Relaxed structures: F-43m SiGe(110) on P-4m2 CdZnTe2(100) [zincblende (110)]

4 cells of SiGe(110) on 3 of CdZnTe2(100), with [1-10] along [011]; the film is strained by −0.1% and −1.9% in the plane and +0.8% along its normal. The learned potential PET-MAD placed the film on the substrate, for up to three pairs of terminations. DFT then relaxed up to 6 Å on each side of the interface, with the rest of the substrate held and the rest of the film rigid, and the same atoms of each slab alone.

The interface (Cd15Ge48H8Si48Te30Zn15), relaxed in r2SCAN+rVV10:
164
Lattice="4.4305 6.3806 0 -8.861 6.3806 0 0 0 60.48" pbc="T T F"
Te -2.219 4.465 7.702
Te 2.211 4.465 7.702
Te -2.219 10.846 7.702
Cd -4.434 5.92 8.421
Cd -0.004 5.92 8.421
Cd -4.434 12.3 8.421
Zn -2.218 3.23 10.007
Zn 2.213 3.23 10.007
Zn -2.218 9.61 10.007
Te -0.003 1.747 10.067
Te -4.434 8.128 10.067
Te -0.003 8.128 10.067
Cd 0 0 12.271
Te -2.215 4.653 12.271
Te 2.215 4.653 12.271
Cd -4.43 6.381 12.271
Cd 0 6.381 12.271
Te -2.215 11.034 12.271
Te 0 1.727 14.486
Zn -2.215 3.19 14.486
Zn 2.215 3.19 14.486
Te -4.431 8.108 14.486
Te 0 8.108 14.486
Zn -2.215 9.571 14.486
Cd 0 0 16.701
Te -2.215 4.653 16.701
Te 2.215 4.653 16.701
Cd -4.43 6.381 16.701
Cd 0 6.381 16.701
Te -2.215 11.034 16.701
Te 0 1.727 18.916
Zn -2.215 3.19 18.916
Zn 2.215 3.19 18.916
Te -4.431 8.108 18.916
Te 0 8.108 18.916
Zn -2.215 9.571 18.916
Cd 0 0 21.132
Te -2.215 4.653 21.132
Te 2.215 4.653 21.132
Cd -4.43 6.381 21.132
Cd 0 6.381 21.132
Te -2.215 11.034 21.132
Zn -6.643 9.45 23.238
Te -0.045 1.72 23.334
Zn -2.257 3.198 23.313
Te -0.018 8.128 23.323
Te -4.425 8.037 23.439
Zn -2.249 9.571 23.388
Te 2.297 4.55 25.41
Te -2.21 4.777 25.397
Cd 0.132 6.272 25.427
Cd -4.375 12.687 25.478
Te -2.217 10.996 25.698
Cd -4.481 6.387 25.786
Te 0.09 8.183 27.424
Te -0.27 1.784 27.586
Zn -2.313 3.473 27.662
Zn 1.405 3.823 27.719
Te -4.388 7.887 28.252
Zn -2.277 10.738 28.395
Ge -2.526 4.686 29.743
Si 2.285 4.162 29.844
Ge -4.273 11.223 29.759
Si 0.208 0.831 29.927
Si -4.866 4.139 29.924
Si -2.603 7.053 29.966
Ge -0.454 8.125 29.97
Ge -6.458 8.175 30.142
Ge -1.188 1.685 31.744
Si -1.296 4.067 31.733
Si 0.975 7.226 31.73
Ge 0.979 4.841 31.756
Si -3.481 10.461 31.903
Ge -5.686 4.845 32.012
Ge -3.411 8.049 31.988
Si -5.591 7.21 32.092
Si -0.183 0.859 33.797
Si 2.025 4.085 33.802
Ge -2.283 4.838 33.8
Ge -0.034 8.028 33.794
Ge -4.596 11.228 33.847
Si -4.513 4.031 33.877
Si -2.263 7.226 33.876
Ge -6.831 8.086 33.896
Ge -1.219 1.664 35.804
Si -1.235 4.053 35.804
Ge -5.649 4.855 35.804
Ge 0.997 4.855 35.804
Si -5.666 7.243 35.804
Si 0.98 7.243 35.804
Ge -3.434 8.045 35.804
Si -3.45 10.433 35.804
Si -0.128 0.862 37.775
Si -4.558 4.053 37.775
Si 2.088 4.053 37.775
Ge -2.326 4.855 37.775
Si -2.343 7.243 37.775
Ge -6.757 8.045 37.775
Ge -0.111 8.045 37.775
Ge -4.542 11.235 37.775
Ge -1.219 1.664 39.746
Si -1.235 4.053 39.746
Ge -5.649 4.855 39.746
Ge 0.997 4.855 39.746
Si -5.666 7.243 39.746
Si 0.98 7.243 39.746
Ge -3.434 8.045 39.746
Si -3.45 10.433 39.746
Si -0.128 0.862 41.717
Si -4.558 4.053 41.717
Si 2.088 4.053 41.717
Ge -2.326 4.855 41.716
Si -2.343 7.243 41.717
Ge -6.757 8.045 41.716
Ge -0.111 8.045 41.716
Ge -4.542 11.235 41.716
Ge -1.219 1.664 43.687
Si -1.235 4.053 43.687
Ge -5.649 4.855 43.687
Ge 0.997 4.855 43.687
Si -5.666 7.243 43.687
Si 0.98 7.243 43.687
Ge -3.434 8.045 43.687
Si -3.45 10.433 43.687
Si -0.128 0.862 45.658
Si -4.558 4.053 45.658
Si 2.088 4.053 45.658
Ge -2.326 4.855 45.658
Si -2.343 7.243 45.658
Ge -6.757 8.045 45.658
Ge -0.111 8.045 45.658
Ge -4.542 11.235 45.658
Ge -1.217 1.664 47.626
Si -1.235 4.054 47.627
Ge -5.648 4.854 47.626
Ge 0.998 4.854 47.626
Si -5.665 7.245 47.627
Si 0.981 7.245 47.627
Ge -3.432 8.045 47.626
Si -3.45 10.435 47.627
Si -0.127 0.864 49.598
Si -4.557 4.054 49.598
Si 2.088 4.054 49.598
Ge -2.324 4.855 49.594
Si -2.342 7.245 49.598
Ge -6.754 8.045 49.594
Ge -0.108 8.045 49.594
Ge -4.539 11.236 49.594
Ge -1.233 1.678 51.538
Ge -5.664 4.868 51.538
Ge 0.982 4.868 51.538
Ge -3.448 8.059 51.538
Si -1.232 4.048 51.551
Si -5.662 7.239 51.551
Si 0.983 7.239 51.551
Si -3.447 10.429 51.551
H -1.978 4.557 52.74
H -6.409 7.747 52.74
H 0.237 7.747 52.74
H -4.193 10.938 52.74
H -0.477 1.165 52.774
H -4.907 4.355 52.774
H 1.738 4.355 52.774
H -2.692 7.546 52.774

The strained slab of F-43m SiGe(110) alone (Ge48H8Si48), relaxed in r2SCAN+rVV10:
104
Lattice="4.4305 6.3806 0 -8.861 6.3806 0 0 0 38.4" pbc="T T F"
Ge -2.091 4.75 7.602
Ge -6.521 7.941 7.602
Ge 0.124 7.94 7.602
Ge -4.306 11.131 7.602
Si 0.262 0.654 8.371
Si -4.168 3.843 8.372
Si 2.478 3.844 8.371
Si -1.953 7.034 8.372
Si -1.27 4.056 9.823
Si -5.701 7.246 9.823
Si 0.945 7.247 9.823
Si -3.486 10.437 9.823
Ge -1.234 1.664 9.894
Ge -5.665 4.854 9.894
Ge 0.981 4.854 9.894
Ge -3.449 8.044 9.894
Ge -2.316 4.838 11.844
Ge -6.747 8.029 11.844
Ge -0.101 8.029 11.844
Ge -4.532 11.219 11.844
Si -0.128 0.852 11.88
Si -4.558 4.042 11.88
Si 2.087 4.042 11.88
Si -2.343 7.232 11.88
Ge -1.226 1.661 13.84
Si -1.243 4.049 13.84
Ge -5.657 4.851 13.84
Ge 0.989 4.851 13.84
Si -5.673 7.239 13.84
Si 0.972 7.239 13.84
Ge -3.442 8.041 13.84
Si -3.458 10.429 13.84
Si -0.135 0.859 15.811
Si -4.566 4.049 15.811
Si 2.08 4.049 15.811
Ge -2.334 4.851 15.811
Si -2.351 7.239 15.811
Ge -6.764 8.041 15.811
Ge -0.119 8.041 15.811
Ge -4.549 11.231 15.811
Ge -1.226 1.661 17.782
Si -1.243 4.049 17.782
Ge -5.657 4.851 17.782
Ge 0.989 4.851 17.782
Si -5.673 7.239 17.782
Si 0.972 7.239 17.782
Ge -3.442 8.041 17.782
Si -3.458 10.429 17.782
Si -0.135 0.859 19.752
Si -4.566 4.049 19.752
Si 2.08 4.049 19.752
Ge -2.334 4.851 19.752
Si -2.351 7.239 19.752
Ge -6.764 8.041 19.752
Ge -0.119 8.041 19.752
Ge -4.549 11.231 19.752
Ge -1.226 1.661 21.723
Si -1.243 4.049 21.723
Ge -5.657 4.851 21.723
Ge 0.989 4.851 21.723
Si -5.673 7.239 21.723
Si 0.972 7.239 21.723
Ge -3.442 8.041 21.723
Si -3.458 10.429 21.723
Si -0.135 0.859 23.694
Si -4.566 4.049 23.694
Si 2.08 4.049 23.694
Ge -2.334 4.851 23.694
Si -2.351 7.239 23.694
Ge -6.764 8.041 23.694
Ge -0.119 8.041 23.694
Ge -4.549 11.231 23.694
Ge -1.225 1.66 25.662
Si -1.243 4.051 25.663
Ge -5.655 4.851 25.662
Ge 0.99 4.851 25.662
Si -5.673 7.241 25.663
Si 0.973 7.241 25.663
Ge -3.44 8.041 25.662
Si -3.458 10.431 25.663
Si -0.135 0.86 27.633
Si -4.565 4.05 27.633
Si 2.081 4.05 27.633
Ge -2.331 4.851 27.63
Si -2.35 7.241 27.633
Ge -6.762 8.042 27.63
Ge -0.116 8.042 27.63
Ge -4.547 11.232 27.63
Ge -1.241 1.674 29.574
Si -1.24 4.045 29.587
Ge -5.671 4.864 29.574
Ge 0.974 4.864 29.574
Si -5.67 7.235 29.587
Si 0.975 7.235 29.587
Ge -3.456 8.055 29.574
Si -3.455 10.425 29.587
H -0.485 1.161 30.81
H -4.915 4.351 30.81
H 1.731 4.351 30.81
H -1.986 4.553 30.776
H -2.7 7.542 30.81
H -6.416 7.744 30.776
H 0.229 7.744 30.776
H -4.201 10.934 30.776

The interface (Cd15Ge48H8Si48Te30Zn15), relaxed in r2SCAN+rVV10:
164
Lattice="4.4305 6.3806 0 -8.861 6.3806 0 0 0 60.48" pbc="T T F"
Te -0.002 1.645 7.564
Te -4.432 8.025 7.564
Te -0.002 8.025 7.564
Zn -2.219 2.778 8.353
Zn -6.649 9.159 8.353
Zn -2.218 9.159 8.353
Cd 0.002 0.088 9.908
Cd -4.429 6.468 9.908
Cd 0.001 6.468 9.908
Te -2.216 4.718 10.078
Te 2.215 4.718 10.078
Te -2.216 11.098 10.078
Te 0 1.727 12.233
Zn -2.215 3.19 12.233
Zn 2.215 3.19 12.233
Te -4.431 8.108 12.233
Te 0 8.108 12.233
Zn -2.215 9.571 12.233
Cd 0 0 14.448
Te -2.215 4.653 14.448
Te 2.215 4.653 14.448
Cd -4.43 6.381 14.448
Cd 0 6.381 14.448
Te -2.215 11.034 14.448
Te 0 1.727 16.663
Zn -2.215 3.19 16.663
Zn 2.215 3.19 16.663
Te -4.431 8.108 16.663
Te 0 8.108 16.663
Zn -2.215 9.571 16.663
Cd 0 0 18.879
Te -2.215 4.653 18.879
Te 2.215 4.653 18.879
Cd -4.43 6.381 18.879
Cd 0 6.381 18.879
Te -2.215 11.034 18.879
Te 0 1.727 21.094
Zn -2.215 3.19 21.094
Zn 2.215 3.19 21.094
Te -4.431 8.108 21.094
Te 0 8.108 21.094
Zn -2.215 9.571 21.094
Te 2.214 4.705 23.241
Cd -4.405 6.251 23.196
Cd -0.006 0.018 23.305
Cd -0.021 6.398 23.346
Te -2.244 11.018 23.3
Te -2.182 4.598 23.405
Te 0.07 1.807 25.445
Te -4.399 8.035 25.356
Zn -2.17 9.454 25.432
Zn -6.529 9.56 25.384
Te 0.029 8.065 25.636
Zn -2.2 3.132 25.711
Te 2.211 4.849 27.381
Te -2.326 11.023 27.561
Cd 0.03 0.166 27.687
Cd -5.238 7.099 27.797
Te -2.08 4.399 28.27
Cd 0.146 7.329 28.363
Ge -1.945 7.794 29.903
Ge -0.091 1.351 29.959
Ge 1.917 4.729 30.04
Si -1.884 10.164 29.977
Si -0.261 3.706 30.061
Si -4.222 7.112 30.056
Si 2.028 7.124 30.093
Ge -4.114 4.732 30.197
Si -5.514 10.198 31.826
Ge -3.246 11.049 31.829
Si -7.758 7.053 31.913
Ge -5.495 7.817 31.947
Si -1.114 7.076 32.036
Ge -1.065 4.672 32.096
Ge 1.12 7.811 32.146
Si -3.241 3.802 32.177
Ge 0.078 1.441 33.945
Ge 2.332 4.623 33.904
Si -2.248 10.229 33.909
Si 0.094 3.831 33.985
Ge -4.455 4.676 34.008
Si 2.285 7.006 34.013
Si -4.441 7.056 33.959
Ge -2.213 7.84 33.983
Si -3.296 3.842 35.932
Ge -1.064 4.644 35.932
Si -7.727 7.032 35.932
Si -1.081 7.032 35.932
Ge -5.495 7.834 35.932
Ge 1.151 7.834 35.932
Si -5.511 10.223 35.932
Ge -3.28 11.025 35.932
Ge 0.043 1.454 37.903
Si 0.027 3.842 37.903
Ge -4.387 4.644 37.903
Ge 2.259 4.644 37.903
Si -4.404 7.032 37.903
Si 2.242 7.032 37.903
Ge -2.172 7.834 37.903
Si -2.188 10.223 37.903
Si -3.296 3.842 39.874
Ge -1.064 4.644 39.873
Si -7.727 7.032 39.874
Si -1.081 7.032 39.874
Ge -5.495 7.834 39.873
Ge 1.151 7.834 39.873
Si -5.511 10.223 39.874
Ge -3.28 11.025 39.873
Ge 0.043 1.454 41.844
Si 0.027 3.842 41.844
Ge -4.387 4.644 41.844
Ge 2.259 4.644 41.844
Si -4.404 7.032 41.844
Si 2.242 7.032 41.844
Ge -2.172 7.834 41.844
Si -2.188 10.223 41.844
Si -3.296 3.842 43.815
Ge -1.064 4.644 43.815
Si -7.727 7.032 43.815
Si -1.081 7.032 43.815
Ge -5.495 7.834 43.815
Ge 1.151 7.834 43.815
Si -5.511 10.223 43.815
Ge -3.28 11.025 43.815
Ge 0.043 1.454 45.786
Si 0.027 3.842 45.786
Ge -4.387 4.644 45.786
Ge 2.259 4.644 45.786
Si -4.404 7.032 45.786
Si 2.242 7.032 45.786
Ge -2.172 7.834 45.786
Si -2.188 10.223 45.786
Si -3.296 3.844 47.755
Ge -1.063 4.644 47.754
Si -7.726 7.034 47.755
Si -1.08 7.034 47.755
Ge -5.493 7.834 47.754
Ge 1.152 7.834 47.754
Si -5.511 10.225 47.755
Ge -3.278 11.025 47.754
Ge 0.046 1.454 49.722
Si 0.027 3.844 49.725
Ge -4.385 4.645 49.722
Ge 2.261 4.645 49.722
Si -4.403 7.034 49.725
Si 2.243 7.034 49.725
Ge -2.169 7.835 49.722
Si -2.188 10.224 49.725
Si -3.293 3.838 51.679
Ge -1.079 4.658 51.666
Si -7.723 7.028 51.679
Si -1.078 7.028 51.679
Ge -5.509 7.848 51.666
Ge 1.136 7.848 51.666
Si -5.508 10.219 51.679
Ge -3.294 11.038 51.666
H 0.392 1.156 52.868
H -0.323 4.145 52.902
H -4.039 4.347 52.868
H 2.607 4.347 52.868
H -4.753 7.335 52.902
H 1.893 7.335 52.902
H -1.824 7.537 52.868
H -2.538 10.525 52.902
